Relaxed structures from a DFT study of SiMe3(NHSiMe3) adsorbed on hydroxylated monoclinic ZrO2(-111), with 4.5 bridging OH per nm²

They can include metastable forms and reference structures, such as a clean host or a free molecule. Learned potentials proposed many of the starting structures, and made any amorphous part.

A slab (C6H31NO78Si2Zr36), relaxed in r2SCAN+rVV10 with the first 45 atoms held:
154
Lattice="11.9703 0 0 -4.9808 11.1149 0 0 0 34" pbc="T T F"
H 0.136 2.003 5.001
H 6.455 5.707 5.001
H 0.808 9.414 5
H 7.439 2.711 5.131
H 1.79 6.416 5.131
H -3.862 10.115 5.135
O -0.314 2.757 5.399
O 6.005 6.461 5.4
O 0.357 10.167 5.4
O 7.946 3.331 5.665
O 2.297 7.037 5.664
O -3.355 10.739 5.665
O 10.665 0.424 6.316
O 5.014 4.129 6.315
O -0.636 7.834 6.316
O 4.149 0.677 6.63
O 8.146 0.699 6.563
Zr 9.684 2.355 6.648
O -1.501 4.382 6.631
O 2.496 4.404 6.561
Zr 4.033 6.059 6.648
O -3.155 8.109 6.562
O 4.819 8.087 6.63
Zr -1.617 9.764 6.647
Zr 3.741 2.632 7.046
Zr -1.91 6.337 7.046
Zr 4.411 10.042 7.046
Zr 6.226 0.108 7.101
Zr 0.575 3.813 7.1
Zr 6.894 7.518 7.101
O 1.75 2.014 7.175
O 8.07 5.719 7.178
O 2.42 9.424 7.178
Zr 0.501 0.4 7.405
Zr 6.821 4.106 7.405
Zr 1.17 7.811 7.405
O 5.89 2.14 7.743
O 0.24 5.845 7.743
O 6.559 9.55 7.743
O -0.659 2.231 8.026
O 5.661 5.936 8.027
O 0.011 9.641 8.027
O 8.57 3.07 8.241
O 2.919 6.775 8.241
O -2.731 10.48 8.24
O 3.791 2.999 8.998
O -1.85 6.726 8.991
O 4.468 10.43 8.976
O 6.675 0.204 9.312
O 1.04 3.895 9.328
O 7.354 7.591 9.306
O 0.248 0.321 9.543
O 6.563 4.021 9.545
O 0.908 7.718 9.547
Zr 6.237 9.435 9.834
Zr 5.553 2.033 9.852
Zr -0.093 5.74 9.859
O 4.242 0.461 10.049
O -1.403 4.177 10.01
O 4.921 7.871 10.024
Zr -0.278 2.341 10.168
Zr 6.04 6.04 10.168
Zr 2.973 7.249 10.25
Zr 0.394 9.747 10.159
Zr 8.621 3.565 10.255
Zr -2.687 10.95 10.286
O 9.74 1.741 10.409
O 4.087 5.42 10.403
O -1.551 9.138 10.44
Zr 8.427 0.173 10.561
Zr 2.778 3.853 10.605
Zr -2.876 7.571 10.586
O 2.469 9.282 10.84
O 1.78 1.854 10.911
O 8.104 5.587 10.89
O 7.304 2.005 11.108
O 1.656 5.689 11.122
O -4.01 9.395 11.076
O 5.224 10.336 11.404
O 4.55 2.892 11.465
O -1.111 6.604 11.461
O -0.228 2.832 12.186
O 6.085 6.48 12.193
O 0.486 10.241 12.181
O 8.99 3.669 12.395
O 3.345 7.356 12.384
O -2.373 11.037 12.49
O 8.111 0.045 12.657
O 2.434 3.731 12.717
O -3.19 7.475 12.703
Zr 1.51 1.768 13.044
Zr 7.831 5.484 13.031
Zr 2.233 9.17 12.977
O 0.928 7.594 13.234
Zr 7.802 2.089 13.314
O 6.59 3.876 13.314
Zr 2.094 5.778 13.327
Zr 5.243 10.654 13.345
O 0.255 0.169 13.434
Zr 4.594 3.252 13.417
Zr -1.068 7.019 13.411
Zr -3.574 9.453 13.386
O 6.396 8.846 13.668
O 5.879 1.468 13.833
O 9.831 1.513 13.805
Zr -1.344 3.589 13.771
O 0.159 5.206 13.806
O 4.174 5.207 13.785
Zr 4.959 7.245 13.771
Zr -0.554 10.971 13.789
O -1.483 9.045 13.871
O 3.32 1.687 14.105
O -2.338 5.501 14.115
O 3.969 9.183 14.133
O 1.2 9.938 14.703
O 0.322 2.583 14.775
O 6.721 6.318 14.768
O 8.677 3.156 15.036
O 2.984 6.845 15.021
H -0.035 1.778 15.171
H 7.25 6.973 15.24
H 1.724 10.511 15.271
H 8.222 3.914 15.423
H 2.548 7.623 15.387
H 0.142 7.781 15.505
O -3.502 9.619 15.453
H 5.452 2.608 15.845
H 3.833 3.414 15.928
H -4.342 9.849 15.859
H -1.604 7.585 15.987
H -2.021 10.644 16.054
C -0.584 7.793 16.321
N -1.037 10.888 16.293
C 4.59 2.846 16.476
H 1.525 1.867 16.693
H -0.298 7.013 17.034
Si 3.853 1.296 17.25
Si -0.518 9.439 17.214
H 4.954 3.504 17.27
H 1.879 8.856 17.424
H 1.696 10.606 17.495
C 2.05 1.595 17.61
C 1.251 9.661 17.812
H 1.571 0.715 18.046
H -2.699 8.902 18.187
H 1.93 2.428 18.308
C -1.735 9.181 18.621
H 5.892 1.299 18.692
C 4.818 1.196 18.86
H 1.317 9.633 18.902
H -1.407 8.349 19.251
H -1.898 10.043 19.267
H 4.508 2.07 19.442
H 4.657 0.317 19.48

A slab (C6H31NO78Si2Zr36), relaxed in r2SCAN+rVV10 with the first 45 atoms held:
154
Lattice="11.9703 0 0 -4.9808 11.1149 0 0 0 34" pbc="T T F"
H 0.136 2.003 5.001
H 6.455 5.707 5.001
H 0.808 9.414 5
H 7.439 2.711 5.131
H 1.79 6.416 5.131
H -3.862 10.115 5.135
O -0.314 2.757 5.399
O 6.005 6.461 5.4
O 0.357 10.167 5.4
O 7.946 3.331 5.665
O 2.297 7.037 5.664
O -3.355 10.739 5.665
O 10.665 0.424 6.316
O 5.014 4.129 6.315
O -0.636 7.834 6.316
O 4.149 0.677 6.63
O 8.146 0.699 6.563
Zr 9.684 2.355 6.648
O -1.501 4.382 6.631
O 2.496 4.404 6.561
Zr 4.033 6.059 6.648
O -3.155 8.109 6.562
O 4.819 8.087 6.63
Zr -1.617 9.764 6.647
Zr 3.741 2.632 7.046
Zr -1.91 6.337 7.046
Zr 4.411 10.042 7.046
Zr 6.226 0.108 7.101
Zr 0.575 3.813 7.1
Zr 6.894 7.518 7.101
O 1.75 2.014 7.175
O 8.07 5.719 7.178
O 2.42 9.424 7.178
Zr 0.501 0.4 7.405
Zr 6.821 4.106 7.405
Zr 1.17 7.811 7.405
O 5.89 2.14 7.743
O 0.24 5.845 7.743
O 6.559 9.55 7.743
O -0.659 2.231 8.026
O 5.661 5.936 8.027
O 0.011 9.641 8.027
O 8.57 3.07 8.241
O 2.919 6.775 8.241
O -2.731 10.48 8.24
O 3.797 3.014 8.987
O -1.853 6.719 8.989
O 4.466 10.419 8.989
O 6.686 0.193 9.316
O 1.033 3.901 9.316
O 7.357 7.608 9.321
O 0.242 0.314 9.545
O 6.561 4.02 9.546
O 0.911 7.726 9.546
Zr 5.562 2.03 9.844
Zr -0.091 5.737 9.848
Zr 6.231 9.44 9.845
O 4.246 0.464 10.009
O -1.406 4.169 10.013
O 4.917 7.873 10.014
Zr -0.285 2.34 10.165
Zr 6.037 6.046 10.173
Zr 0.388 9.748 10.169
Zr 8.617 3.555 10.263
Zr 2.97 7.261 10.265
Zr -2.679 10.968 10.259
O 9.74 1.724 10.414
O 4.093 5.431 10.421
O -1.559 9.138 10.42
Zr 8.425 0.158 10.586
Zr 2.774 3.866 10.582
Zr -2.871 7.566 10.589
O 1.777 1.877 10.88
O 8.095 5.581 10.885
O 2.449 9.282 10.886
O 7.299 1.989 11.111
O 1.652 5.701 11.107
O -3.996 9.406 11.117
O 4.54 2.881 11.441
O -1.109 6.588 11.448
O 5.212 10.298 11.439
O -0.226 2.829 12.191
O 6.085 6.534 12.204
O 0.451 10.254 12.191
O 8.988 3.645 12.39
O 3.349 7.364 12.403
O -2.31 11.08 12.395
O 8.095 0.044 12.692
O 2.449 3.759 12.687
O -3.205 7.456 12.692
Zr 1.526 1.786 13.017
Zr 7.843 5.484 13.025
Zr 2.199 9.184 13.025
O 0.929 7.591 13.242
O 0.275 0.18 13.276
Zr 7.766 2.08 13.326
O 6.588 3.878 13.262
Zr 2.108 5.792 13.328
Zr -3.536 9.492 13.313
Zr 4.6 3.266 13.379
Zr -1.053 6.969 13.397
Zr 5.27 10.666 13.38
O 9.84 1.513 13.793
Zr -1.352 3.531 13.778
O 4.191 5.221 13.82
Zr 4.979 7.237 13.807
O -1.471 8.944 13.77
O 6.507 8.904 13.835
Zr -0.673 10.964 13.771
O 5.84 1.489 13.867
O 0.192 5.191 13.854
O 3.322 1.769 14.115
O -2.328 5.442 14.09
O 3.991 9.172 14.121
O 0.398 2.571 14.762
O 6.756 6.285 14.756
O 1.049 9.965 14.769
O 8.645 3.127 15.034
O 2.951 6.835 15.03
O -2.62 10.568 15.05
H 0.904 3.219 15.263
H 7.256 6.907 15.308
H 1.561 10.591 15.291
H 1.927 0.234 15.417
H 8.183 3.879 15.422
H 2.485 7.575 15.436
H -1.279 6.373 15.873
H 6.691 10.857 15.861
H -0.748 8.094 16.02
H 4.966 8.356 16.195
H -3.164 9.196 16.356
C -1.008 7.179 16.563
N -3.617 8.488 16.944
C 6.553 10.81 16.945
H -0.118 6.846 17.101
H 5.632 6.947 17.063
C 5.391 8.008 17.142
H 10.518 0.032 17.169
H 8.281 5.389 17.19
H 0.249 0.43 17.376
Si 6.854 9.086 17.608
Si -2.452 7.458 17.728
H 4.586 8.108 17.876
C 8.679 5.832 18.107
H 9.373 5.114 18.552
H 7.844 5.955 18.802
H -1.321 9.174 19.122
C -1.742 8.181 19.304
C 6.894 9.17 19.479
H -0.932 7.546 19.674
H 5.941 9.565 19.843
H -4.283 9.825 19.841
H 7.032 8.188 19.94
H -2.48 8.273 20.101

A slab (C6H31NO78Si2Zr36), relaxed in r2SCAN+rVV10 with the first 45 atoms held:
154
Lattice="11.9703 0 0 -4.9808 11.1149 0 0 0 34" pbc="T T F"
H 0.136 2.003 5.001
H 6.455 5.707 5.001
H 0.808 9.414 5
H 7.439 2.711 5.131
H 1.79 6.416 5.131
H -3.862 10.115 5.135
O -0.314 2.757 5.399
O 6.005 6.461 5.4
O 0.357 10.167 5.4
O 7.946 3.331 5.665
O 2.297 7.037 5.664
O -3.355 10.739 5.665
O 10.665 0.424 6.316
O 5.014 4.129 6.315
O -0.636 7.834 6.316
O 4.149 0.677 6.63
O 8.146 0.699 6.563
Zr 9.684 2.355 6.648
O -1.501 4.382 6.631
O 2.496 4.404 6.561
Zr 4.033 6.059 6.648
O -3.155 8.109 6.562
O 4.819 8.087 6.63
Zr -1.617 9.764 6.647
Zr 3.741 2.632 7.046
Zr -1.91 6.337 7.046
Zr 4.411 10.042 7.046
Zr 6.226 0.108 7.101
Zr 0.575 3.813 7.1
Zr 6.894 7.518 7.101
O 1.75 2.014 7.175
O 8.07 5.719 7.178
O 2.42 9.424 7.178
Zr 0.501 0.4 7.405
Zr 6.821 4.106 7.405
Zr 1.17 7.811 7.405
O 5.89 2.14 7.743
O 0.24 5.845 7.743
O 6.559 9.55 7.743
O -0.659 2.231 8.026
O 5.661 5.936 8.027
O 0.011 9.641 8.027
O 8.57 3.07 8.241
O 2.919 6.775 8.241
O -2.731 10.48 8.24
O 3.798 3.02 8.976
O -1.859 6.704 8.997
O 4.47 10.431 8.991
O 6.685 0.181 9.307
O 1.025 3.908 9.312
O 7.36 7.601 9.328
O 0.239 0.308 9.546
O 6.568 4.026 9.543
O 0.913 7.726 9.545
Zr 5.568 2.025 9.834
Zr -0.097 5.738 9.852
Zr 6.227 9.446 9.86
O 4.251 0.461 10.024
O -1.408 4.166 10.049
O 4.917 7.882 10.011
Zr -0.276 2.337 10.159
Zr 6.043 6.045 10.168
Zr 0.39 9.745 10.168
Zr -2.677 10.954 10.249
Zr 8.614 3.54 10.286
Zr 2.97 7.27 10.255
O 9.75 1.728 10.44
O 4.09 5.446 10.409
O -1.563 9.125 10.402
Zr 8.425 0.161 10.586
Zr 2.777 3.878 10.561
Zr -2.872 7.558 10.605
O 1.799 1.872 10.839
O 8.101 5.559 10.912
O 2.454 9.291 10.89
O 7.291 1.985 11.077
O 1.654 5.71 11.108
O -3.995 9.394 11.122
O 4.556 2.927 11.404
O -1.1 6.597 11.465
O 5.21 10.309 11.461
O -0.184 2.831 12.18
O 6.092 6.536 12.187
O 0.435 10.184 12.192
O 3.34 7.374 12.395
O -2.305 11.061 12.384
O 8.927 3.628 12.491
O 8.111 0.065 12.703
O 2.461 3.749 12.657
O -3.217 7.435 12.717
Zr 1.564 1.76 12.976
Zr 7.831 5.473 13.044
Zr 2.181 9.189 13.031
O 0.259 0.185 13.234
Zr 4.574 3.244 13.345
Zr 2.152 5.794 13.314
O 0.941 7.58 13.315
Zr -3.557 9.483 13.327
Zr 7.727 2.042 13.387
O 6.576 3.874 13.438
Zr -1.056 6.957 13.417
Zr 5.252 10.724 13.412
O 5.726 1.436 13.667
Zr -1.223 3.561 13.788
O 0.229 5.172 13.834
O 4.181 5.218 13.805
Zr 4.976 7.293 13.772
O -1.476 8.912 13.784
O 6.48 8.911 13.806
Zr -0.691 10.95 13.771
O 9.819 1.636 13.871
O 3.3 1.773 14.133
O -2.329 5.393 14.105
O 3.982 9.206 14.115
O 0.53 2.526 14.704
O 6.642 6.288 14.775
O 1.072 10.024 14.768
O 3.028 6.861 15.036
O -2.665 10.55 15.021
H 6.286 5.483 15.171
H 1.6 10.679 15.24
H 1.052 3.097 15.273
H 1.88 0.213 15.387
H 2.573 7.618 15.423
H 11.442 0.376 15.501
O 7.797 2.197 15.454
H -0.192 6.316 15.849
H 6.954 2.419 15.859
H -1.812 7.12 15.93
H 9.697 0.176 15.988
H 9.282 3.238 16.055
C 10.718 0.385 16.319
N 10.265 3.479 16.294
C -1.056 6.552 16.479
H 7.849 5.568 16.698
H 6.026 10.719 17.03
Si 10.787 2.03 17.214
Si -1.792 5.002 17.252
H -0.695 7.21 17.273
H 1.215 1.452 17.409
H 1.028 3.201 17.5
C 8.377 5.301 17.616
C 0.587 2.252 17.809
H 7.898 4.424 18.057
H 8.607 1.498 18.188
H 8.257 6.138 18.309
C 9.573 1.772 18.622
H 0.25 5.009 18.692
H 0.656 2.212 18.897
C -0.823 4.9 18.86
H 9.897 0.936 19.249
H 9.413 2.632 19.271
H -1.137 5.771 19.446
H -0.98 4.019 19.478

A slab (C6H31NO78Si2Zr36), relaxed in r2SCAN+rVV10 with the first 45 atoms held:
154
Lattice="11.9703 0 0 -4.9808 11.1149 0 0 0 34" pbc="T T F"
H 0.136 2.003 5.001
H 6.455 5.707 5.001
H 0.808 9.414 5
H 7.439 2.711 5.131
H 1.79 6.416 5.131
H -3.862 10.115 5.135
O -0.314 2.757 5.399
O 6.005 6.461 5.4
O 0.357 10.167 5.4
O 7.946 3.331 5.665
O 2.297 7.037 5.664
O -3.355 10.739 5.665
O 10.665 0.424 6.316
O 5.014 4.129 6.315
O -0.636 7.834 6.316
O 4.149 0.677 6.63
O 8.146 0.699 6.563
Zr 9.684 2.355 6.648
O -1.501 4.382 6.631
O 2.496 4.404 6.561
Zr 4.033 6.059 6.648
O -3.155 8.109 6.562
O 4.819 8.087 6.63
Zr -1.617 9.764 6.647
Zr 3.741 2.632 7.046
Zr -1.91 6.337 7.046
Zr 4.411 10.042 7.046
Zr 6.226 0.108 7.101
Zr 0.575 3.813 7.1
Zr 6.894 7.518 7.101
O 1.75 2.014 7.175
O 8.07 5.719 7.178
O 2.42 9.424 7.178
Zr 0.501 0.4 7.405
Zr 6.821 4.106 7.405
Zr 1.17 7.811 7.405
O 5.89 2.14 7.743
O 0.24 5.845 7.743
O 6.559 9.55 7.743
O -0.659 2.231 8.026
O 5.661 5.936 8.027
O 0.011 9.641 8.027
O 8.57 3.07 8.241
O 2.919 6.775 8.241
O -2.731 10.48 8.24
O 3.798 3.014 8.986
O -1.854 6.718 8.992
O 4.465 10.42 8.989
O 6.687 0.193 9.318
O 1.033 3.902 9.317
O 7.357 7.606 9.32
O 0.24 0.312 9.545
O 6.562 4.02 9.547
O 0.911 7.726 9.546
Zr 5.563 2.028 9.842
Zr 6.232 9.438 9.844
Zr -0.093 5.739 9.85
O 4.245 0.464 10.005
O -1.405 4.169 10.014
O 4.916 7.872 10.013
Zr -0.284 2.34 10.167
Zr 6.038 6.046 10.175
Zr 0.386 9.749 10.169
Zr 8.618 3.556 10.262
Zr 2.97 7.26 10.261
Zr -2.683 10.967 10.257
O 9.74 1.724 10.417
O 4.093 5.429 10.419
O -1.561 9.138 10.418
Zr 8.424 0.157 10.587
Zr 2.773 3.864 10.582
Zr -2.871 7.567 10.594
O 1.775 1.876 10.877
O 8.098 5.581 10.888
O 2.447 9.281 10.89
O 7.303 1.992 11.111
O 1.652 5.702 11.108
O -4 9.402 11.116
O 4.538 2.872 11.436
O 5.209 10.291 11.44
O -1.104 6.594 11.456
O -0.227 2.825 12.193
O 6.096 6.544 12.201
O 0.446 10.252 12.187
O 8.999 3.658 12.393
O 3.338 7.361 12.396
O -2.316 11.079 12.388
O 8.093 0.047 12.697
O 2.443 3.749 12.683
O -3.205 7.458 12.702
Zr 1.522 1.783 13.017
Zr 7.847 5.485 13.026
Zr 2.194 9.181 13.024
O 6.595 3.877 13.249
O 0.266 0.176 13.256
Zr 7.774 2.086 13.325
Zr 2.123 5.786 13.321
O 0.937 7.594 13.296
Zr -3.545 9.495 13.326
Zr 4.607 3.254 13.37
Zr -1.053 6.968 13.409
Zr 5.269 10.667 13.377
O 9.842 1.514 13.79
Zr -1.347 3.54 13.782
O 0.198 5.176 13.833
O 4.205 5.208 13.752
Zr 4.966 7.235 13.8
O -1.462 8.945 13.771
Zr -0.699 10.959 13.766
O 5.851 1.492 13.878
O 6.51 8.904 13.878
O 3.322 1.763 14.113
O -2.326 5.458 14.115
O 3.99 9.164 14.105
O 0.392 2.559 14.767
O 6.71 6.254 14.766
O 1.064 10.046 14.771
O 8.656 3.135 15.032
O 3.019 6.789 15.022
O -2.652 10.544 15.034
H 1.533 10.831 15.085
H 0.907 3.184 15.289
H 7.198 6.868 15.325
H 1.875 0.18 15.433
H 8.201 3.887 15.428
H 2.61 7.465 15.593
H -0.019 6.492 15.747
H 3.56 10.952 16.015
H -0.837 8.067 16.068
H 5.213 8.578 16.299
H 1.507 9.121 16.403
C -0.495 7.123 16.507
H -1.364 6.582 16.889
C 3.526 10.995 17.108
N 1.914 8.575 17.165
H 4.703 7.204 17.305
C 4.897 8.28 17.305
H 9.422 0.381 17.433
H 7.666 0.518 17.394
H 2.189 5.479 17.404
Si 0.778 7.454 17.844
Si 3.376 9.264 17.803
H 5.739 8.475 17.975
C 1.666 5.869 18.282
H 0.97 5.107 18.641
H 2.412 6.024 19.066
H -0.614 9.059 19.125
C -0.108 8.117 19.353
H -0.867 7.408 19.696
C 3.313 9.316 19.672
H 2.482 9.927 20.029
H 3.204 8.318 20.105
H 4.238 9.74 20.07
H 0.575 8.297 20.184
